Relaxed structures from a DFT study of the reaction Si2H6(g) → Si2H5* + H* (dissociative adsorption) at the two atoms of one dimer (bare Si and bare Si) on clean Si(001)-2×1, with one Sn atom in the nearest like top site that isn't bonded to the site

They can include metastable forms and reference structures, such as a clean host or a free molecule. Learned potentials proposed many of the starting structures, and made any amorphous part.

A slab (H38Si113Sn), relaxed in r2SCAN+rVV10 with the first 64 atoms held:
152
Lattice="15.3748 0 0 0 15.3748 0 0 0 27.5" pbc="T T F"
H 1.922 0.789 6
H 5.766 0.789 6
H 9.609 0.789 6
H 13.453 0.789 6
H 1.922 3.055 6
H 5.766 3.055 6
H 9.609 3.055 6
H 13.453 3.055 6
H 1.922 4.633 6
H 5.766 4.633 6
H 9.609 4.633 6
H 13.453 4.633 6
H 1.922 6.899 6
H 5.766 6.899 6
H 9.609 6.899 6
H 13.453 6.899 6
H 1.922 8.476 6
H 5.766 8.476 6
H 9.609 8.476 6
H 13.453 8.476 6
H 1.922 10.742 6
H 5.766 10.742 6
H 9.609 10.742 6
H 13.453 10.742 6
H 1.922 12.32 6
H 5.766 12.32 6
H 9.609 12.32 6
H 13.453 12.32 6
H 1.922 14.586 6
H 5.766 14.586 6
H 9.609 14.586 6
H 13.453 14.586 6
Si 1.922 1.922 6.968
Si 5.766 1.922 6.968
Si 9.609 1.922 6.968
Si 13.453 1.922 6.968
Si 1.922 5.766 6.968
Si 5.766 5.766 6.968
Si 9.609 5.766 6.968
Si 13.453 5.766 6.968
Si 1.922 9.609 6.968
Si 5.766 9.609 6.968
Si 9.609 9.609 6.968
Si 13.453 9.609 6.968
Si 1.922 13.453 6.968
Si 5.766 13.453 6.968
Si 9.609 13.453 6.968
Si 13.453 13.453 6.968
Si 0 1.922 8.327
Si 3.844 1.922 8.327
Si 7.687 1.922 8.327
Si 11.531 1.922 8.327
Si 0 5.766 8.327
Si 3.844 5.766 8.327
Si 7.687 5.766 8.327
Si 11.531 5.766 8.327
Si 0 9.609 8.327
Si 3.844 9.609 8.327
Si 7.687 9.609 8.327
Si 11.531 9.609 8.327
Si 0 13.453 8.327
Si 3.844 13.453 8.327
Si 7.687 13.453 8.327
Si 11.531 13.453 8.327
Si 7.675 0.002 9.694
Si 11.587 0.002 9.69
Si 15.359 0 9.68
Si 3.865 3.844 9.684
Si 7.626 3.844 9.684
Si 11.551 3.844 9.685
Si 15.319 3.844 9.68
Si 3.901 7.691 9.678
Si 7.677 7.685 9.693
Si 11.59 7.684 9.688
Si 15.362 7.688 9.682
Si 3.855 11.531 9.682
Si 7.618 11.531 9.678
Si 11.548 11.532 9.683
Si 15.309 11.531 9.678
Si 3.9 15.37 9.678
Si 1.899 3.844 10.941
Si 9.584 3.845 10.941
Si 1.951 7.691 10.944
Si 1.886 11.53 10.937
Si 9.574 11.533 10.929
Si 1.947 15.373 10.941
Si 9.64 0.02 10.974
Si 9.644 7.665 10.969
Si 5.738 3.843 11.144
Si 13.433 3.843 11.134
Si 5.785 7.697 11.13
Si 13.487 7.692 11.133
Si 5.731 11.531 11.136
Si 13.424 11.531 11.138
Si 5.783 15.364 11.132
Si 13.485 15.369 11.133
Si 1.926 1.921 12.266
Si 9.6 1.957 12.306
Si 9.603 5.732 12.308
Si 1.929 5.766 12.267
Si 1.921 9.611 12.266
Si 9.612 9.615 12.263
Si 9.603 13.447 12.274
Si 1.916 13.452 12.26
Si 5.753 1.904 12.533
Si 13.472 1.917 12.533
Si 5.754 5.783 12.533
Si 13.472 5.77 12.534
Si 5.759 9.615 12.545
Si 13.466 9.61 12.543
Si 5.755 13.445 12.55
Si 13.464 13.451 12.546
Si 3.738 1.806 13.802
Si 11.46 1.836 13.798
Si 0.116 2.022 13.8
Si 7.754 1.978 13.806
Si 0.117 5.66 13.797
Si 7.755 5.71 13.807
Si 3.742 5.879 13.805
Si 11.462 5.86 13.803
Si 3.722 9.521 13.785
Si 11.436 9.507 13.793
Si 0.111 9.733 13.807
Si 7.79 9.743 13.791
Si 0.112 13.328 13.807
Si 7.779 13.318 13.811
Si 3.712 13.543 13.778
Si 11.435 13.556 13.797
Si 2.867 3.842 14.536
Si 0.987 7.7 14.522
Si 8.669 7.72 14.488
Si 10.559 11.531 14.54
Si 8.667 15.343 14.493
Si 0.992 15.359 14.525
Si 10.667 3.848 14.634
Si 2.908 11.532 14.693
Si 10.887 0.006 15.226
Si 3.208 7.706 15.243
Si 10.887 7.689 15.233
Si 3.215 15.355 15.245
Si 0.641 3.842 15.251
Si 0.588 11.529 15.317
Si 8.329 11.523 15.268
Sn 8.193 3.845 15.68
H 5.544 12.744 16.334
H 6.219 9.028 16.358
H 3.519 11.423 16.37
Si 4.81 11.769 17.169
Si 5.878 9.734 17.617
H 4.949 8.911 18.429
H 7.104 10.029 18.398
H 4.252 12.431 18.374

A slab (H38Si113Sn), relaxed in r2SCAN+rVV10 with the first 64 atoms held:
152
Lattice="15.3748 0 0 0 15.3748 0 0 0 27.5" pbc="T T F"
H 1.922 0.789 6
H 5.766 0.789 6
H 9.609 0.789 6
H 13.453 0.789 6
H 1.922 3.055 6
H 5.766 3.055 6
H 9.609 3.055 6
H 13.453 3.055 6
H 1.922 4.633 6
H 5.766 4.633 6
H 9.609 4.633 6
H 13.453 4.633 6
H 1.922 6.899 6
H 5.766 6.899 6
H 9.609 6.899 6
H 13.453 6.899 6
H 1.922 8.476 6
H 5.766 8.476 6
H 9.609 8.476 6
H 13.453 8.476 6
H 1.922 10.742 6
H 5.766 10.742 6
H 9.609 10.742 6
H 13.453 10.742 6
H 1.922 12.32 6
H 5.766 12.32 6
H 9.609 12.32 6
H 13.453 12.32 6
H 1.922 14.586 6
H 5.766 14.586 6
H 9.609 14.586 6
H 13.453 14.586 6
Si 1.922 1.922 6.968
Si 5.766 1.922 6.968
Si 9.609 1.922 6.968
Si 13.453 1.922 6.968
Si 1.922 5.766 6.968
Si 5.766 5.766 6.968
Si 9.609 5.766 6.968
Si 13.453 5.766 6.968
Si 1.922 9.609 6.968
Si 5.766 9.609 6.968
Si 9.609 9.609 6.968
Si 13.453 9.609 6.968
Si 1.922 13.453 6.968
Si 5.766 13.453 6.968
Si 9.609 13.453 6.968
Si 13.453 13.453 6.968
Si 0 1.922 8.327
Si 3.844 1.922 8.327
Si 7.687 1.922 8.327
Si 11.531 1.922 8.327
Si 0 5.766 8.327
Si 3.844 5.766 8.327
Si 7.687 5.766 8.327
Si 11.531 5.766 8.327
Si 0 9.609 8.327
Si 3.844 9.609 8.327
Si 7.687 9.609 8.327
Si 11.531 9.609 8.327
Si 0 13.453 8.327
Si 3.844 13.453 8.327
Si 7.687 13.453 8.327
Si 11.531 13.453 8.327
Si 7.677 0.002 9.693
Si 11.586 0.002 9.688
Si 3.868 3.844 9.688
Si 7.629 3.845 9.687
Si 11.548 3.843 9.683
Si 15.316 3.844 9.679
Si 3.906 7.69 9.676
Si 7.677 7.684 9.692
Si 11.587 7.685 9.685
Si 15.358 7.688 9.679
Si 3.858 11.531 9.685
Si 7.622 11.531 9.683
Si 11.544 11.533 9.682
Si 15.307 11.532 9.679
Si 3.906 15.371 9.677
Si 15.361 15.373 9.681
Si 1.895 3.844 10.939
Si 9.586 3.85 10.948
Si 1.952 7.686 10.932
Si 1.886 11.532 10.937
Si 9.577 11.534 10.94
Si 1.955 15.373 10.939
Si 9.64 0.022 10.972
Si 9.643 7.669 10.967
Si 13.429 3.845 11.13
Si 5.787 7.692 11.131
Si 13.483 7.692 11.128
Si 5.733 11.53 11.142
Si 13.42 11.532 11.135
Si 5.787 15.364 11.134
Si 13.484 15.37 11.131
Si 5.743 3.844 11.151
Si 1.922 1.922 12.265
Si 9.6 1.956 12.304
Si 9.602 5.74 12.307
Si 1.924 5.768 12.265
Si 1.912 9.606 12.256
Si 9.607 9.613 12.265
Si 1.919 13.452 12.269
Si 9.605 13.454 12.279
Si 5.757 1.902 12.539
Si 13.465 1.919 12.527
Si 5.766 5.783 12.545
Si 13.458 5.771 12.527
Si 5.764 9.608 12.548
Si 13.441 9.611 12.537
Si 13.45 13.451 12.543
Si 5.763 13.448 12.556
Si 3.735 1.811 13.801
Si 11.458 1.835 13.796
Si 0.105 2.031 13.794
Si 7.762 1.96 13.809
Si 0.101 5.655 13.79
Si 7.781 5.708 13.805
Si 3.739 5.879 13.8
Si 11.456 5.879 13.805
Si 3.725 9.508 13.786
Si 11.423 9.493 13.802
Si 0.092 9.72 13.788
Si 7.804 9.712 13.781
Si 0.099 13.344 13.799
Si 7.785 13.308 13.822
Si 3.733 13.561 13.81
Si 11.431 13.553 13.805
Si 0.976 -0.001 14.536
Si 2.854 3.846 14.528
Si 0.964 7.691 14.524
Si 2.839 11.533 14.533
Si 10.549 11.521 14.533
Si 8.685 15.329 14.501
Si 10.672 3.857 14.615
Si 8.617 7.708 14.663
Si 10.905 0.008 15.239
Si 3.188 7.698 15.244
Si 3.199 0.002 15.263
Si 0.628 3.845 15.255
Si 10.935 7.688 15.294
Si 0.612 11.527 15.257
Si 8.324 11.498 15.26
Sn 8.215 3.835 15.664
H 5.956 6.577 16.341
H 5.302 10.282 16.339
H 8.003 7.85 16.364
Si 6.709 7.545 17.168
Si 5.643 9.583 17.602
H 7.24 6.882 18.385
H 4.411 9.28 18.372
H 6.556 10.417 18.42

A slab (H38Si113Sn), relaxed in r2SCAN+rVV10 with the first 64 atoms held:
152
Lattice="15.3748 0 0 0 15.3748 0 0 0 27.5" pbc="T T F"
H 1.922 0.789 6
H 5.766 0.789 6
H 9.609 0.789 6
H 13.453 0.789 6
H 1.922 3.055 6
H 5.766 3.055 6
H 9.609 3.055 6
H 13.453 3.055 6
H 1.922 4.633 6
H 5.766 4.633 6
H 9.609 4.633 6
H 13.453 4.633 6
H 1.922 6.899 6
H 5.766 6.899 6
H 9.609 6.899 6
H 13.453 6.899 6
H 1.922 8.476 6
H 5.766 8.476 6
H 9.609 8.476 6
H 13.453 8.476 6
H 1.922 10.742 6
H 5.766 10.742 6
H 9.609 10.742 6
H 13.453 10.742 6
H 1.922 12.32 6
H 5.766 12.32 6
H 9.609 12.32 6
H 13.453 12.32 6
H 1.922 14.586 6
H 5.766 14.586 6
H 9.609 14.586 6
H 13.453 14.586 6
Si 1.922 1.922 6.968
Si 5.766 1.922 6.968
Si 9.609 1.922 6.968
Si 13.453 1.922 6.968
Si 1.922 5.766 6.968
Si 5.766 5.766 6.968
Si 9.609 5.766 6.968
Si 13.453 5.766 6.968
Si 1.922 9.609 6.968
Si 5.766 9.609 6.968
Si 9.609 9.609 6.968
Si 13.453 9.609 6.968
Si 1.922 13.453 6.968
Si 5.766 13.453 6.968
Si 9.609 13.453 6.968
Si 13.453 13.453 6.968
Si 0 1.922 8.327
Si 3.844 1.922 8.327
Si 7.687 1.922 8.327
Si 11.531 1.922 8.327
Si 0 5.766 8.327
Si 3.844 5.766 8.327
Si 7.687 5.766 8.327
Si 11.531 5.766 8.327
Si 0 9.609 8.327
Si 3.844 9.609 8.327
Si 7.687 9.609 8.327
Si 11.531 9.609 8.327
Si 0 13.453 8.327
Si 3.844 13.453 8.327
Si 7.687 13.453 8.327
Si 11.531 13.453 8.327
Si 7.68 0.001 9.691
Si 11.587 0.002 9.689
Si 3.866 3.844 9.685
Si 7.627 3.843 9.682
Si 11.55 3.844 9.684
Si 15.314 3.844 9.679
Si 3.904 7.69 9.676
Si 7.674 7.688 9.687
Si 11.585 7.686 9.689
Si 15.358 7.689 9.683
Si 3.857 11.531 9.684
Si 7.621 11.531 9.681
Si 11.544 11.531 9.687
Si 15.309 11.532 9.681
Si 3.907 15.371 9.676
Si 15.359 15.373 9.683
Si 1.894 3.843 10.935
Si 9.583 3.844 10.94
Si 1.952 7.688 10.938
Si 1.888 11.531 10.94
Si 9.573 11.532 10.942
Si 1.955 15.373 10.937
Si 9.641 0.021 10.972
Si 9.634 7.672 10.964
Si 5.743 3.843 11.143
Si 13.431 3.843 11.135
Si 5.788 7.694 11.128
Si 13.482 7.692 11.137
Si 5.733 11.531 11.138
Si 13.424 11.532 11.141
Si 5.791 15.367 11.127
Si 13.483 15.369 11.137
Si 1.927 1.921 12.262
Si 9.613 1.953 12.301
Si 9.602 5.742 12.287
Si 1.924 5.764 12.263
Si 1.924 9.608 12.267
Si 9.605 9.609 12.276
Si 1.924 13.453 12.268
Si 9.607 13.453 12.277
Si 5.768 1.904 12.53
Si 13.464 1.916 12.536
Si 5.765 5.782 12.532
Si 13.46 5.769 12.537
Si 5.766 9.61 12.544
Si 13.455 9.613 12.549
Si 5.768 13.451 12.546
Si 13.453 13.45 12.554
Si 3.748 1.807 13.792
Si 11.444 1.832 13.787
Si 0.112 2.023 13.793
Si 7.773 1.975 13.801
Si 0.109 5.655 13.796
Si 7.771 5.708 13.802
Si 3.744 5.877 13.791
Si 11.427 5.858 13.766
Si 3.742 9.501 13.8
Si 11.43 9.516 13.805
Si 0.108 9.715 13.804
Si 7.783 9.741 13.814
Si 0.109 13.342 13.805
Si 7.786 13.322 13.814
Si 3.743 13.56 13.801
Si 11.427 13.557 13.813
Si 2.875 3.84 14.523
Si 0.993 7.684 14.532
Si 8.674 7.719 14.491
Si 2.865 11.531 14.538
Si 8.683 15.343 14.494
Si 0.997 15.37 14.533
Si 10.528 11.535 14.55
Si 10.768 3.848 14.776
Si 10.898 0.015 15.238
Si 0.649 3.838 15.246
Si 10.899 7.68 15.223
Si 3.221 0 15.259
Si 3.217 7.685 15.257
Si 0.641 11.528 15.26
Si 8.301 11.531 15.285
Sn 8.213 3.837 15.676
H 11.64 3.733 16.297
H 13.338 5.48 16.335
Si 12.471 4.682 17.228
H 9.642 5.991 17.896
H 13.267 3.664 17.956
Si 10.951 5.859 18.571
H 11.535 7.185 18.882
H 10.785 5.073 19.821
